Relaxed crystal structures

K2As3 (Fmmm), relaxed in r2SCAN:
{"group": "Fmmm", "cell": {"a": 8.774, "b": 14.842, "c": 9.816}, "sites": [["K", "8i", 0, 0, 0.2566], ["K", "8f", 0.25, 0.25, 0.25], ["As", "8h", 0, 0.1615, 0], ["As", "16o", 0.2362, 0.0805, 0]]}

K3As7 (R3), relaxed in r2SCAN:
{"group": "R3", "cell": {"a": 8.054, "c": 19.136}, "sites": [["K", "3a", 0, 0, 0.2328], ["K", "3a", 0, 0, 0.714], ["K", "3a", 0, 0, 0.4427], ["As", "3a", 0, 0, 0.0576], ["As", "9b", 0.2494, 0.9699, 0.0002], ["As", "9b", 0.1744, 0.9862, 0.8831]]}

CsK2As7 (R3), relaxed in r2SCAN:
{"group": "R3", "cell": {"a": 8.133, "c": 19.231}, "sites": [["K", "3a", 0, 0, 0.231], ["K", "3a", 0, 0, 0.7099], ["Cs", "3a", 0, 0, 0.459], ["As", "3a", 0, 0, 0.0521], ["As", "9b", 0.2472, 0.9699, -0.0054], ["As", "9b", 0.1708, 0.9832, 0.8783]]}

CsK2As7 (Cc), relaxed in r2SCAN:
{"group": "Cc", "cell": {"a": 11.981, "b": 10.069, "c": 11.362, "beta": 91.35}, "sites": [["Cs", "4a", 0, 0.1679, 0], ["K", "4a", 0.2077, 0.4677, 0.6774], ["K", "4a", 0.2909, 0.0468, 0.794], ["As", "4a", 0.0348, 0.1893, 0.6458], ["As", "4a", 0.0488, 0.4772, 0.421], ["As", "4a", 0.1075, 0.2653, 0.3427], ["As", "4a", 0.1855, 0.1605, 0.5179], ["As", "4a", 0.3608, 0.3151, 0.0121], ["As", "4a", 0.4321, 0.3513, 0.8244], ["As", "4a", 0.4425, 0.0974, 0.0787]]}

K3As11 (C2), relaxed in r2SCAN:
{"group": "C2", "cell": {"a": 13.288, "b": 9.834, "c": 9.27, "beta": 127.24}, "sites": [["K", "2a", 0, 0, 0], ["K", "4c", 0.2449, 0.403, 0.2334], ["As", "2b", 0, 0.6805, 0.5], ["As", "4c", 0.0074, 0.52, 0.6998], ["As", "4c", 0.0369, 0.1314, 0.4063], ["As", "4c", 0.1558, 0.347, 0.5023], ["As", "4c", 0.1607, 0.1803, 0.8818], ["As", "4c", 0.1973, 0.3926, 0.7946]]}

K2NaAs7 (Cc), relaxed in r2SCAN:
{"group": "Cc", "cell": {"a": 12.295, "b": 9.234, "c": 11.018, "beta": 94.95}, "sites": [["K", "4a", 0, 0.1556, 0], ["Na", "4a", 0.2058, 0.4542, 0.6393], ["K", "4a", 0.2793, 0.037, 0.7943], ["As", "4a", 0.0385, 0.1842, 0.6538], ["As", "4a", 0.0336, 0.4969, 0.4206], ["As", "4a", 0.0754, 0.2646, 0.3327], ["As", "4a", 0.1713, 0.1553, 0.5117], ["As", "4a", 0.3568, 0.3185, 0.0262], ["As", "4a", 0.4035, 0.3653, 0.8273], ["As", "4a", 0.4454, 0.0819, 0.0895]]}

CsK2As7 (P-1), relaxed in r2SCAN:
{"group": "P-1", "cell": {"a": 7.953, "b": 7.924, "c": 11.156, "alpha": 88.44, "beta": 91.22, "gamma": 100.51}, "sites": [["Cs", "2i", 0.3351, 0.8348, 0.7331], ["K", "2i", 0.1681, 0.2306, 0.9416], ["K", "2i", 0.7711, 0.6704, 0.5565], ["As", "2i", 0.8279, 0.9781, 0.7834], ["As", "2i", 0.8609, 0.1727, 0.6106], ["As", "2i", 1.0204, 0.4294, 0.7002], ["As", "2i", 0.7086, 0.1475, 0.9181], ["As", "2i", 0.5783, 0.2417, 0.5924], ["As", "2i", 0.5454, 0.3333, 0.7874], ["As", "2i", 0.8413, 0.4532, 0.8614]]}

CsK2As7 (P21), relaxed in r2SCAN:
{"group": "P2_1", "cell": {"a": 7.795, "b": 10.8, "c": 8.642, "beta": 103.12}, "sites": [["Cs", "2a", 0.8025, 0.745, 0.4082], ["K", "2a", 0.3028, 0.9632, 0.1623], ["K", "2a", 0.8024, 0.0519, 0.7913], ["As", "2a", 1.0146, 0.7612, 0.8415], ["As", "2a", 0.216, 0.5893, 0.8484], ["As", "2a", 0.4883, 0.6845, -0.0034], ["As", "2a", 0.1722, 0.9115, 0.731], ["As", "2a", 0.2685, 0.5855, 0.5869], ["As", "2a", 0.3407, 0.7942, 0.5577], ["As", "2a", 0.4892, 0.8592, 0.8352]]}

RbK2As7 (Cc), relaxed in r2SCAN:
{"group": "Cc", "cell": {"a": 12.404, "b": 9.716, "c": 11.175, "beta": 92.05}, "sites": [["Rb", "4a", 0, 0.1616, 0], ["K", "4a", 0.2069, 0.4697, 0.6749], ["K", "4a", 0.2913, 0.0452, 0.7946], ["As", "4a", 0.035, 0.1875, 0.6491], ["As", "4a", 0.045, 0.4839, 0.4174], ["As", "4a", 0.0993, 0.2623, 0.3391], ["As", "4a", 0.1778, 0.1552, 0.5176], ["As", "4a", 0.3645, 0.3159, 0.0148], ["As", "4a", 0.4291, 0.3575, 0.8234], ["As", "4a", 0.4465, 0.0908, 0.0802]]}
